Relaxed point defects in La3Ca3Pd5RuSn3 (Amm2)

Each is one defect in a periodic cell, named by the atoms that it adds and removes. Nearby atoms may have rearranged, and its site needn't be the most stable one. Unless it was free, the lattice is the bulk crystal's, which may come from another functional.

One interstitial H atom (Ca12HLa12Pd20Ru4Sn12), relaxed in r2SCAN with the lattice free:
61
Lattice="0.0045 0.0085 -10.6045 12.0995 5.4906 5.2927 -24.2025 -21.9819 0.0279" pbc="T T T"
Pd 0.011 -0.088 -9.305
La -18.163 -16.493 -8.683
Sn -8.069 -8.321 -8.02
Sn -20.103 -19.237 -7.949
La -9.988 -11.011 -7.276
La 2.136 0.031 -7.292
Pd -16.107 -16.108 -6.563
Pd -4.014 -5.851 -6.474
Ca -2.047 -3.621 -5.355
Ca -18.058 -18.365 -5.266
Ca -10.156 -14.562 -5.263
Ca -14.036 -14.545 -5.257
Pd -8.026 -12.551 -5.251
Pd -12.102 -12.349 -5.332
Ca -6.187 -7.378 -5.282
Pd 0.014 -1.477 -5.346
Pd 4.063 -1.368 -5.252
Pd 4.092 1.514 -5.265
Pd -8.066 -9.635 -5.237
H -16.043 -17.204 -5.13
Pd 0.006 -5.443 -3.987
Ru -16.067 -16.349 -3.661
Ru -3.933 -5.566 -3.71
La 2.046 -0.042 -3.453
La -10.058 -11.001 -3.442
La 6.054 0.011 -3.353
Sn -20.178 -19.248 -2.653
Sn -12.11 -13.706 -2.65
Sn -4.078 -8.253 -2.744
Sn -8.099 -8.179 -2.715
Sn -0.018 -2.766 -2.711
Sn 8.083 2.845 -2.719
La -14.142 -16.5 -1.955
La -6.062 -5.506 -1.988
La -2.116 -5.534 -1.978
Pd -12.094 -10.987 -1.417
Pd -8.066 -11.218 -1.189
Pd 4.013 0.247 -1.185
Ca -2.016 -1.934 -0.05
Ca 2.046 -1.905 -0.056
Pd -16.153 -17.867 0.047
Pd -12.071 -15.152 -0.024
Pd -16.185 -14.986 -0.023
Ca -14.021 -12.945 0.034
Ca -10.133 -12.928 0.018
Ca -6.168 -9.119 0.025
Pd -4.088 -7.023 0.036
Pd 0.01 -4.063 -0.043
Ca 6.168 1.844 0.003
Pd -4.066 -4.155 0.072
Ru -8.14 -11.065 1.587
Ru 3.949 0.043 1.576
La -14.124 -16.515 1.84
La -2.051 -5.475 1.868
Sn 8.093 2.643 2.539
Sn -12.077 -13.784 2.643
Sn -4.086 -8.252 2.61
Sn 0.039 -2.763 2.588
La -6.128 -11.025 3.337
Pd -12.116 -16.495 3.88
Ca 2.054 -3.618 5.261
